Relaxed structures from a DFT study of interstitial O near the interface of amorphous HfO2 on amorphous InGaZnO4

They can include metastable forms and reference structures, such as a clean host or a free molecule. Learned potentials proposed many of the starting structures, and made any amorphous part.

A periodic cell (Ga20Hf40In20O161Zn20, charge -1, net moment 1 μB), relaxed in r2SCAN:
261
Lattice="11 0 0 0 11 0 0 0 26.3517" pbc="T T T"
O 7.862 1.083 0.03
O 6.066 8.451 0.1
In 1.78 9.37 0.291
O 5.223 0.136 0.428
O 4.466 5.716 0.434
Ga 0.9 4.513 0.737
O 3.454 8.257 0.761
In 9.419 2.287 0.861
O 10.376 5.671 0.859
Zn 5.25 2.084 0.998
O 0.287 8.032 1.213
O 7.624 9.839 1.548
Zn 7.03 7.579 1.584
O 7.221 5.493 1.715
In 1.864 1.197 1.756
In 4.894 9.615 1.799
In 9.704 9.651 1.902
O 0.734 10.427 1.858
O 1.904 5.628 1.974
Zn 7.281 0.641 2.084
O 3.652 2.262 2.129
O 0.952 3.101 2.1
O 6.737 2.478 2.239
Ga 9.047 5.606 2.214
In 3.838 6.544 2.263
O 8.824 7.53 2.29
O 9.264 3.754 2.634
Ga 0.761 6.962 2.648
O 3.226 10.646 2.573
O 9.268 0.963 2.66
Zn 2.797 3.855 2.844
O 5.463 7.829 2.789
Zn 6.326 4.208 2.925
O 4.538 4.666 3.338
O 5.816 10.958 3.382
O 1.915 8.1 3.484
Ga 1.76 9.96 3.545
Zn 4.203 1.072 3.655
O 10.483 6.037 3.656
Zn 8.251 2.442 3.863
In 0.031 3.921 3.871
O 10.201 9.374 3.98
O 1.235 0.78 4.107
In 9.099 7.633 4.547
O 7.672 5.989 4.585
O 3.81 6.699 4.587
In 10.218 0.389 4.665
O 1.877 4.384 4.654
In 5.843 7.228 4.819
Ga 6.804 10.411 4.81
O 6.815 3.258 4.964
O 7.297 8.704 4.967
O 10.11 2.576 5.15
O 2.756 9.899 5.177
O 8.166 0.638 5.274
O 3.787 2.083 5.309
In 3.879 4.562 5.391
Ga 2.901 8.078 5.388
Ga 7.261 4.766 5.918
Zn 5.537 2.06 6.03
In 2.111 0.74 6.141
O 5.856 0.035 6.26
O 5.61 5.514 6.289
O 1.535 7.453 6.38
Zn 1.43 5.569 6.454
O 4.669 8.291 6.545
O 0.094 10.725 6.545
O 9.626 7.525 6.586
Zn 0.167 8.759 6.737
Ga 10.585 2.958 6.927
O 10.775 4.774 6.926
Ga 7.835 0.876 7.137
O 3.015 4.841 7.257
Ga 4.822 9.949 7.343
O 1.109 2.09 7.513
O 8.19 4.758 7.491
Ga 9.551 6.026 7.606
O 6.527 2.111 7.686
Zn 5.337 6.858 7.729
O 3.189 10.722 7.733
O 9.243 2.047 7.84
O 8.563 10.457 8.037
In 10.468 0.282 8.614
O 7.07 7.143 8.61
O 0.664 9.025 8.651
O 5.774 10.166 8.909
In 7.731 3.326 9.047
Ga 3.579 4.616 9.003
O 3.876 2.828 9.098
Ga 2.298 9.868 9.14
Zn 5.253 1.399 9.204
In 7.609 9.027 9.161
Zn 2.134 2.025 9.266
O 4.414 6.272 9.303
O 10.239 6.409 9.306
O 1.314 0.284 9.712
Ga 10.919 8.053 9.998
O 3.497 8.735 9.954
O 6.355 4.438 10.236
O 6.806 1.821 10.332
O 2.355 5.223 10.351
O 4.1 0.416 10.48
O 9.824 0.873 10.539
O 9.167 3.744 10.527
In 6.331 6.484 10.531
O 9.323 8.829 10.491
Ga 3.066 6.988 10.638
Ga 9.669 5.483 10.802
Ga 4.881 9.746 10.795
O 6.47 8.693 11.01
O 1.337 7.757 11.147
O 1.686 2.369 11.178
In 7.995 0.571 11.394
Zn 0.546 0.623 11.548
O 8.244 6.313 11.613
Zn 6.658 3.334 11.794
Ga 1.796 4.105 11.785
O 4.53 6.743 11.944
O 0.023 4.969 11.965
In 3.831 1.665 12.064
O 3.685 3.755 12.278
In 9.753 3.135 12.492
In 8.641 8.332 12.46
O 0.303 9.955 12.597
O 4.461 9.685 12.682
O 5.779 0.87 12.856
O 7.883 2.176 12.886
Ga 4.499 5.216 12.953
Ga 1.014 8.31 12.996
O 8.195 10.362 13.002
O 10.752 1.543 13.267
O 6.215 4.535 13.304
Zn 5.578 8.312 13.35
O 10.404 7.388 13.355
O 2.018 6.679 13.512
O 2.687 0.883 13.555
O 1.313 3.856 13.686
Zn 7.792 5.782 13.74
O 7.23 7.602 13.777
Zn 10.072 10.703 13.854
O 9.378 4.561 14.032
Hf 0.255 5.641 14.137
Zn 3.367 10.165 14.248
Hf 1.372 2.014 14.532
Hf 7.194 0.997 14.592
O 4.248 5.515 14.788
O 1.847 8.847 14.755
O 5.544 2.31 15.221
O 4.67 8.287 15.197
Hf 2.978 7.118 15.309
O 8.804 10.934 15.361
Hf 5.692 4.279 15.469
O 0.561 0.29 15.569
O 8.287 2.418 15.711
O 7.342 5.299 15.777
O 5.976 10.861 15.79
O 1.648 5.628 15.881
O 10.203 6.006 15.905
O 2.779 2.54 15.953
O 10.998 2.781 15.956
Hf 9.159 4.263 16.222
O 3.304 10.657 16.166
Hf 9.858 1.152 16.537
Hf 4.432 1.254 16.61
Hf 1.271 9.758 16.739
Hf 5.751 9.049 16.76
O 7.457 8.12 16.949
O 2.355 7.874 17.166
O 10.752 8.283 17.153
O 5.37 4.359 17.407
Hf 0.558 6.43 17.446
Hf 1.709 3.368 17.529
O 10.854 4.366 17.67
O 10.394 10.64 17.846
O 5.013 7.427 17.868
O 8.292 4.651 18.013
O 5.801 1.512 18.089
Hf 6.732 6.137 18.138
Hf 8.999 8.809 18.159
O 9.292 2.039 18.299
O 3.425 2.314 18.339
O 2.157 10.306 18.415
O 5.065 9.954 18.543
O 2.084 5.167 18.587
O 7.926 10.462 18.611
O 0.974 2.048 18.774
Hf 3.502 8.548 19.031
Hf 5.192 3.268 19.182
O 8.102 7.22 19.197
Hf 9.8 3.838 19.327
O 10.582 6.16 19.338
Hf 9.638 0.503 19.644
Hf 2.513 0.888 19.738
O 5.829 5.363 19.729
O 1.652 7.817 19.738
Hf 6.281 0.294 19.775
O 9.954 8.93 20.011
O 6.821 2.565 20.187
O 4.532 1.32 20.426
Hf 1.378 5.81 20.395
O 8.628 4.851 20.579
O 2.975 9.974 20.65
O 0.462 0.219 20.658
O 4.262 7.659 20.669
O 9.639 2.28 20.793
O 4.134 3.893 20.806
O 0.399 4.095 20.776
Hf 9.259 6.767 20.916
O 8.095 0.233 20.954
Hf 0.765 9.17 21.075
O 2.238 2.049 21.436
O 5.971 9.973 21.475
Hf 4.687 5.781 21.593
Hf 7.535 3.597 21.752
O 0.158 7.07 21.786
Hf 0.341 2.309 21.894
O 7.895 7.888 21.867
O 2.554 5.99 22.006
Hf 4.109 2.392 22.329
O 6.523 5.266 22.301
Hf 4.171 9.272 22.272
Hf 7.906 9.838 22.413
O 2.069 8.741 22.64
O 10.087 9.589 22.616
O 3.995 0.273 22.863
O 6.145 2.474 22.878
O 8.974 5.716 22.902
O 5.078 7.45 23.115
O 4.16 4.35 23.213
O 8.684 2.991 23.315
O 0.586 0.892 23.478
Hf 1.54 7.008 23.471
O 0.374 3.474 23.553
Hf 7.277 6.785 23.58
O 8.534 0.166 24.024
O 7.283 8.814 24.134
O 3.267 2.208 24.326
Hf 9.681 4.521 24.41
Hf 10.411 10.483 24.412
O 6.128 0.343 24.518
Hf 7.279 2.056 24.586
O 0.111 6.097 24.648
O 3.947 9.314 24.567
O 2.962 6.372 24.734
Hf 4.127 0.298 24.872
O 5.923 5.892 24.88
Hf 1.176 2.162 25.008
O 0.633 8.7 24.953
Hf 4.006 4.378 25.171
O 8.52 6.427 25.291
Hf 4.591 7.452 25.331
O 5.589 3.097 25.701
O 8.246 3.655 25.693
Hf 7.269 10.088 25.788
Hf 10.188 7.357 25.937
O 10.781 0.92 25.955
O 10.769 3.429 25.996
O 2.258 3.778 26.037
O 9.319 9.327 25.96
O 2.357 0.442 26.073
Zn 6.821 4.889 26.283

A periodic cell (Ga20Hf40In20O161Zn20, net moment 2 μB), relaxed in r2SCAN:
261
Lattice="11 0 0 0 11 0 0 0 26.3517" pbc="T T T"
O 7.861 1.066 0.057
O 6.078 8.44 0.105
In 1.79 9.359 0.283
O 5.233 0.126 0.431
O 4.483 5.702 0.426
Ga 0.916 4.503 0.737
O 3.46 8.242 0.766
In 9.438 2.281 0.857
O 10.392 5.662 0.857
Zn 5.241 2.083 0.989
O 0.297 8.022 1.213
Zn 7.03 7.554 1.582
O 7.62 9.834 1.562
O 7.224 5.47 1.715
In 1.872 1.184 1.753
In 4.9 9.597 1.796
In 9.717 9.638 1.894
O 0.75 10.413 1.862
O 1.914 5.616 1.986
Zn 7.277 0.641 2.058
O 3.655 2.251 2.132
O 0.958 3.09 2.103
Ga 9.057 5.584 2.2
O 6.722 2.459 2.254
In 3.857 6.513 2.255
O 8.82 7.513 2.269
O 9.267 3.733 2.629
Ga 0.762 6.948 2.647
O 3.244 10.635 2.584
O 9.251 0.946 2.658
O 5.466 7.81 2.791
Zn 2.799 3.839 2.86
Zn 6.346 4.198 2.951
O 4.55 4.642 3.347
O 5.851 10.959 3.373
O 1.873 8.086 3.535
Ga 1.778 9.948 3.548
Zn 4.227 1.067 3.649
O 10.473 6.021 3.645
Zn 8.267 2.429 3.886
In 0.037 3.913 3.872
O 10.166 9.36 3.97
O 1.236 0.76 4.108
In 9.084 7.61 4.538
O 7.655 5.962 4.597
O 3.8 6.672 4.587
In 10.216 0.366 4.665
O 1.877 4.365 4.675
In 5.831 7.208 4.829
Ga 6.823 10.396 4.813
O 6.821 3.235 4.983
O 7.289 8.681 4.964
O 10.104 2.571 5.147
O 2.778 9.871 5.182
O 8.174 0.621 5.298
O 3.799 2.058 5.312
In 3.878 4.539 5.403
Ga 2.882 8.045 5.391
Ga 7.255 4.746 5.946
Zn 5.551 2.033 6.04
In 2.126 0.717 6.123
O 5.867 0.008 6.269
O 5.598 5.491 6.306
Zn 1.453 5.53 6.541
O 1.579 7.42 6.472
O 0.114 10.68 6.519
O 9.632 7.493 6.569
O 4.678 8.252 6.553
Zn 0.167 8.71 6.746
Ga 10.54 2.957 6.933
O 10.777 4.764 6.99
Ga 7.824 0.844 7.17
O 3.018 4.694 7.297
Ga 4.821 9.914 7.336
O 1.061 2.042 7.504
O 8.18 4.73 7.524
Ga 9.526 6.02 7.628
O 6.497 2.079 7.73
O 3.203 10.722 7.727
O 9.219 2.025 7.836
Zn 5.358 6.838 7.75
O 8.565 10.436 8.078
In 10.529 0.258 8.561
O 7.091 7.101 8.646
O 0.599 9.097 8.67
O 5.76 10.104 8.918
In 7.744 3.281 9.118
Ga 3.581 4.586 9.054
Ga 2.295 9.86 9.119
Zn 5.292 1.343 9.234
Zn 2.046 2.094 9.213
In 7.589 9 9.195
O 3.861 2.795 9.332
O 4.458 6.212 9.322
O 10.189 6.492 9.319
O 1.411 0.301 9.755
O 3.493 8.692 9.869
Ga 10.875 8.12 10.039
O 6.878 1.692 10.349
O 2.292 5.294 10.289
O 6.368 4.323 10.36
O 9.962 0.918 10.454
O 9.254 3.765 10.495
In 6.329 6.388 10.549
O 4.206 0.392 10.552
Ga 3.046 7.003 10.633
O 9.274 8.898 10.555
Ga 9.636 5.524 10.791
Ga 4.845 9.678 10.798
O 1.581 2.502 11.113
O 1.322 7.823 11.15
O 6.409 8.618 11.056
In 8.222 0.554 11.354
Zn 0.592 0.625 11.561
O 8.224 6.338 11.64
Ga 1.712 4.237 11.769
In 3.606 1.825 11.869
Zn 6.54 3.132 11.923
O 4.517 6.74 11.94
O 10.994 5.094 11.977
O 3.537 3.879 12.294
In 9.807 3.195 12.501
In 8.603 8.362 12.518
O 4.294 9.531 12.629
O 0.201 9.949 12.573
O 5.533 1.541 12.945
O 8.028 2.137 12.865
Ga 4.477 5.235 12.976
Ga 0.986 8.335 13.001
O 8.013 10.395 12.997
O 10.761 1.537 13.229
O 6.188 4.547 13.331
Zn 5.523 8.268 13.263
O 2.585 0.904 13.411
O 10.363 7.44 13.404
O 1.986 6.694 13.499
O 1.191 3.868 13.682
Zn 7.761 5.778 13.729
O 7.169 7.603 13.806
Zn 10.081 10.727 13.885
O 9.351 4.595 14.05
Hf 0.22 5.689 14.166
Zn 3.334 10.238 14.155
Hf 1.355 2.029 14.522
Hf 7.225 1.065 14.559
O 1.824 8.879 14.731
O 4.226 5.544 14.806
O 4.684 8.294 15.146
O 5.541 2.334 15.201
Hf 2.967 7.159 15.284
O 8.804 10.963 15.33
O 0.546 0.306 15.55
Hf 5.671 4.315 15.478
O 8.264 2.431 15.717
O 5.98 10.885 15.731
O 7.32 5.328 15.814
O 2.779 2.55 15.924
O 10.97 2.783 15.948
O 1.632 5.671 15.867
O 10.179 6.031 15.94
O 3.289 10.692 16.079
Hf 9.155 4.28 16.234
Hf 9.85 1.163 16.545
Hf 4.44 1.252 16.59
Hf 5.777 9.062 16.701
Hf 1.279 9.778 16.717
O 7.49 8.159 16.915
O 2.381 7.904 17.144
O 10.775 8.3 17.152
O 5.348 4.354 17.411
Hf 1.721 3.373 17.524
Hf 0.571 6.446 17.455
O 10.868 4.371 17.663
O 5.044 7.439 17.829
O 10.41 10.653 17.838
O 8.298 4.647 18.025
O 5.812 1.515 18.069
Hf 6.742 6.139 18.127
Hf 9.015 8.819 18.149
O 9.298 2.05 18.303
O 3.431 2.309 18.319
O 2.199 10.333 18.373
O 5.078 9.966 18.485
O 2.098 5.172 18.576
O 7.948 10.478 18.603
O 0.981 2.062 18.773
Hf 3.526 8.556 19
Hf 5.198 3.263 19.175
O 8.113 7.227 19.177
Hf 9.821 3.845 19.328
O 10.593 6.154 19.338
Hf 9.65 0.51 19.646
Hf 2.524 0.891 19.726
O 5.841 5.361 19.718
O 1.662 7.82 19.706
Hf 6.296 0.298 19.756
O 9.965 8.927 20.007
O 6.828 2.554 20.182
O 4.54 1.317 20.41
Hf 1.396 5.813 20.39
O 0.479 0.214 20.645
O 8.644 4.852 20.582
O 4.276 7.657 20.642
O 2.985 9.968 20.624
O 9.653 2.285 20.794
O 4.142 3.89 20.799
O 0.421 4.098 20.776
Hf 9.269 6.773 20.907
O 8.106 0.235 20.952
Hf 0.783 9.164 21.057
O 2.251 2.043 21.434
O 5.978 9.971 21.452
Hf 4.702 5.78 21.578
Hf 7.548 3.589 21.741
O 0.174 7.075 21.775
Hf 0.357 2.312 21.893
O 7.898 7.888 21.858
O 2.57 5.996 22
Hf 4.119 2.388 22.321
O 6.536 5.259 22.293
Hf 4.182 9.266 22.25
Hf 7.913 9.836 22.406
O 2.08 8.743 22.628
O 10.081 9.594 22.616
O 4.006 0.263 22.855
O 6.159 2.467 22.879
O 8.991 5.725 22.902
O 5.084 7.446 23.101
O 4.17 4.343 23.204
O 8.692 2.993 23.313
O 0.589 0.889 23.479
Hf 1.55 7.01 23.464
O 0.387 3.472 23.552
Hf 7.29 6.777 23.57
O 8.534 0.169 24.038
O 7.289 8.809 24.13
O 3.276 2.202 24.32
Hf 9.691 4.518 24.407
Hf 10.417 10.48 24.409
O 6.133 0.337 24.52
Hf 7.287 2.05 24.578
O 0.122 6.097 24.642
O 3.955 9.304 24.567
O 2.971 6.366 24.73
Hf 4.131 0.288 24.863
O 5.934 5.888 24.87
O 0.635 8.7 24.949
Hf 1.186 2.158 25.006
Hf 4.014 4.368 25.16
O 8.528 6.413 25.294
Hf 4.599 7.442 25.32
O 5.599 3.091 25.699
O 8.258 3.636 25.696
Hf 7.27 10.077 25.778
Hf 10.195 7.348 25.935
O 10.788 0.917 25.961
O 10.783 3.428 25.992
O 2.273 3.768 26.039
O 9.321 9.322 25.971
O 2.366 0.433 26.071
Zn 6.825 4.876 26.274

A periodic cell (Ga20Hf40In20O161Zn20, charge -2), relaxed in r2SCAN:
261
Lattice="11 0 0 0 11 0 0 0 26.3517" pbc="T T T"
O 7.864 1.09 0.025
O 6.066 8.455 0.099
In 1.787 9.373 0.287
O 5.229 0.134 0.422
O 4.464 5.716 0.433
Ga 0.892 4.511 0.743
O 3.456 8.256 0.762
In 9.411 2.293 0.868
O 10.371 5.67 0.852
Zn 5.255 2.085 0.998
O 0.291 8.03 1.21
O 7.629 9.841 1.54
Zn 7.029 7.57 1.576
O 7.218 5.486 1.721
In 1.859 1.193 1.765
In 4.905 9.609 1.796
In 9.706 9.651 1.899
O 0.739 10.419 1.855
O 1.903 5.625 1.969
Zn 7.288 0.642 2.086
O 3.651 2.255 2.122
O 0.947 3.098 2.102
O 6.751 2.479 2.218
Ga 9.045 5.599 2.208
In 3.843 6.532 2.269
O 8.823 7.524 2.278
O 9.268 3.749 2.637
Ga 0.761 6.958 2.644
O 3.235 10.64 2.563
O 9.276 0.955 2.661
Zn 2.797 3.848 2.841
O 5.467 7.82 2.787
Zn 6.346 4.193 2.955
O 4.545 4.649 3.326
O 5.83 10.953 3.362
O 1.917 8.087 3.482
Ga 1.78 9.947 3.539
Zn 4.221 1.068 3.649
O 10.481 6.032 3.645
Zn 8.274 2.423 3.881
In 0.03 3.921 3.884
O 10.197 9.36 3.971
O 1.249 0.762 4.099
In 9.094 7.62 4.54
O 1.885 4.372 4.64
O 7.677 5.967 4.597
O 3.812 6.675 4.573
In 10.23 0.369 4.668
In 5.847 7.201 4.818
Ga 6.807 10.401 4.805
O 6.822 3.246 4.943
O 7.294 8.689 4.951
O 10.121 2.551 5.144
O 2.78 9.875 5.162
O 8.173 0.615 5.282
O 3.802 2.089 5.293
In 3.884 4.524 5.385
Ga 2.915 8.054 5.387
Ga 7.266 4.734 5.934
Zn 5.544 2.033 6.05
In 2.138 0.718 6.133
O 5.792 0.018 6.195
O 5.611 5.482 6.279
O 1.556 7.426 6.386
Zn 1.444 5.545 6.489
O 4.679 8.243 6.534
O 0.125 10.692 6.522
O 9.637 7.493 6.567
Zn 0.173 8.722 6.731
Ga 10.607 2.931 6.931
O 10.768 4.752 6.881
Ga 7.888 0.864 7.161
O 3.02 4.776 7.254
Ga 4.83 9.915 7.312
O 1.146 2.07 7.494
O 8.192 4.712 7.508
Ga 9.541 5.997 7.597
O 6.567 2.088 7.663
Zn 5.363 6.826 7.734
O 3.2 10.682 7.71
O 9.291 2.003 7.836
O 8.59 10.408 8.018
In 10.523 0.219 8.594
O 7.103 7.082 8.606
O 0.671 9.024 8.636
O 5.791 10.149 8.853
Ga 3.602 4.541 8.998
O 3.937 2.754 9.089
In 7.751 3.278 9.112
Ga 2.337 9.819 9.126
Zn 5.307 1.273 9.229
In 7.586 8.997 9.157
Zn 2.177 1.985 9.255
O 4.476 6.169 9.291
O 10.291 6.396 9.264
O 1.391 0.247 9.706
O 3.531 8.645 9.879
Ga 10.935 8.041 9.986
O 6.925 1.665 10.246
O 2.355 5.19 10.302
O 9.321 3.71 10.432
O 6.396 4.295 10.396
O 4.141 0.336 10.531
O 9.948 0.844 10.489
In 6.351 6.372 10.529
O 9.327 8.792 10.451
Ga 3.087 6.931 10.629
Ga 9.723 5.456 10.749
Ga 4.839 9.647 10.87
O 6.433 8.609 10.971
O 1.357 7.745 11.132
O 1.726 2.364 11.157
In 8.156 0.542 11.367
Zn 0.626 0.593 11.546
O 8.285 6.259 11.565
Ga 1.812 4.101 11.783
Zn 6.519 3.036 11.925
O 4.547 6.653 11.915
O 0.062 4.99 11.956
In 3.808 1.655 12.081
O 3.639 3.77 12.311
In 8.634 8.262 12.417
In 9.832 3.165 12.469
O 0.291 9.943 12.597
O 4.304 9.464 12.674
O 5.721 1.4 12.895
O 8.097 2.121 12.855
O 8.177 10.248 12.895
Ga 4.534 5.169 12.978
Ga 1.014 8.309 12.986
O 10.8 1.521 13.21
O 10.406 7.374 13.335
O 6.234 4.473 13.389
Zn 5.55 8.241 13.356
O 2.018 6.689 13.521
O 2.639 0.867 13.564
O 1.272 3.842 13.701
Zn 7.794 5.723 13.676
O 7.205 7.524 13.723
Zn 9.978 10.736 13.776
O 9.383 4.59 14.032
Hf 0.262 5.649 14.143
Zn 3.356 10.157 14.222
Hf 7.017 1.215 14.531
Hf 1.323 1.989 14.543
O 4.257 5.545 14.804
O 1.807 8.842 14.782
O 8.687 0.101 15.233
O 4.674 8.293 15.243
Hf 2.971 7.139 15.315
O 5.424 2.392 15.352
Hf 5.71 4.349 15.521
O 0.478 0.306 15.58
O 8.125 2.57 15.717
O 5.908 10.927 15.763
O 10.878 2.794 15.919
O 7.329 5.417 15.861
O 1.657 5.641 15.899
O 10.213 6.05 15.911
O 2.694 2.502 16.006
Hf 9.133 4.322 16.224
O 3.245 10.653 16.151
Hf 9.746 1.183 16.493
Hf 4.373 1.248 16.662
Hf 1.254 9.793 16.718
Hf 5.746 9.118 16.752
O 7.457 8.193 16.94
O 2.352 7.89 17.186
O 10.746 8.315 17.174
Hf 0.559 6.463 17.447
O 5.348 4.451 17.459
Hf 1.687 3.39 17.555
O 10.849 4.389 17.663
O 10.317 10.681 17.82
O 5.031 7.501 17.911
O 8.294 4.687 18.046
O 5.781 1.566 18.115
Hf 6.721 6.182 18.134
Hf 8.987 8.849 18.16
O 9.247 2.076 18.289
O 3.4 2.353 18.38
O 2.117 10.351 18.418
O 5.01 10.043 18.517
O 2.082 5.186 18.605
O 7.888 10.494 18.624
O 0.935 2.088 18.814
Hf 3.487 8.589 19.024
Hf 5.18 3.318 19.193
O 8.103 7.256 19.194
Hf 9.787 3.867 19.318
O 10.581 6.183 19.34
Hf 9.619 0.547 19.628
O 1.644 7.846 19.749
Hf 6.266 0.347 19.782
Hf 2.488 0.916 19.758
O 5.829 5.411 19.757
O 9.945 8.961 20.016
O 6.803 2.599 20.205
Hf 1.373 5.835 20.401
O 4.513 1.347 20.451
O 8.628 4.88 20.591
O 0.44 0.251 20.664
O 4.25 7.702 20.674
O 2.954 10.006 20.655
O 9.62 2.318 20.788
O 4.12 3.926 20.817
O 0.388 4.128 20.796
Hf 9.255 6.795 20.908
O 8.09 0.267 20.96
Hf 0.752 9.198 21.076
O 2.222 2.077 21.458
O 5.963 9.998 21.476
Hf 4.688 5.816 21.591
Hf 7.537 3.626 21.759
O 0.149 7.095 21.792
Hf 0.32 2.34 21.895
O 7.888 7.905 21.869
O 2.553 6.02 22.01
Hf 4.102 2.417 22.333
O 6.516 5.286 22.315
Hf 4.161 9.292 22.269
Hf 7.899 9.859 22.406
O 2.061 8.767 22.644
O 10.081 9.603 22.62
O 3.985 0.29 22.869
O 6.142 2.498 22.887
O 8.967 5.729 22.914
O 5.071 7.47 23.117
O 4.153 4.372 23.219
O 8.689 3.002 23.317
O 0.572 0.91 23.48
Hf 1.533 7.032 23.472
O 0.369 3.491 23.564
Hf 7.277 6.801 23.587
O 8.53 0.184 24.021
O 7.28 8.835 24.131
O 3.265 2.226 24.334
Hf 9.675 4.536 24.418
Hf 10.404 10.495 24.413
O 6.125 0.358 24.514
Hf 7.28 2.068 24.582
O 0.107 6.111 24.647
O 3.942 9.327 24.574
O 2.952 6.387 24.739
Hf 4.125 0.312 24.875
O 5.923 5.91 24.884
Hf 1.169 2.168 25.012
O 0.632 8.712 24.953
Hf 3.994 4.383 25.172
O 8.517 6.447 25.299
Hf 4.585 7.46 25.33
O 5.582 3.108 25.704
O 8.236 3.669 25.692
Hf 7.264 10.1 25.786
Hf 10.186 7.368 25.939
O 10.78 0.922 25.961
O 10.759 3.429 26.001
O 2.247 3.787 26.037
O 9.318 9.337 25.956
O 2.356 0.45 26.073
Zn 6.793 4.884 26.294
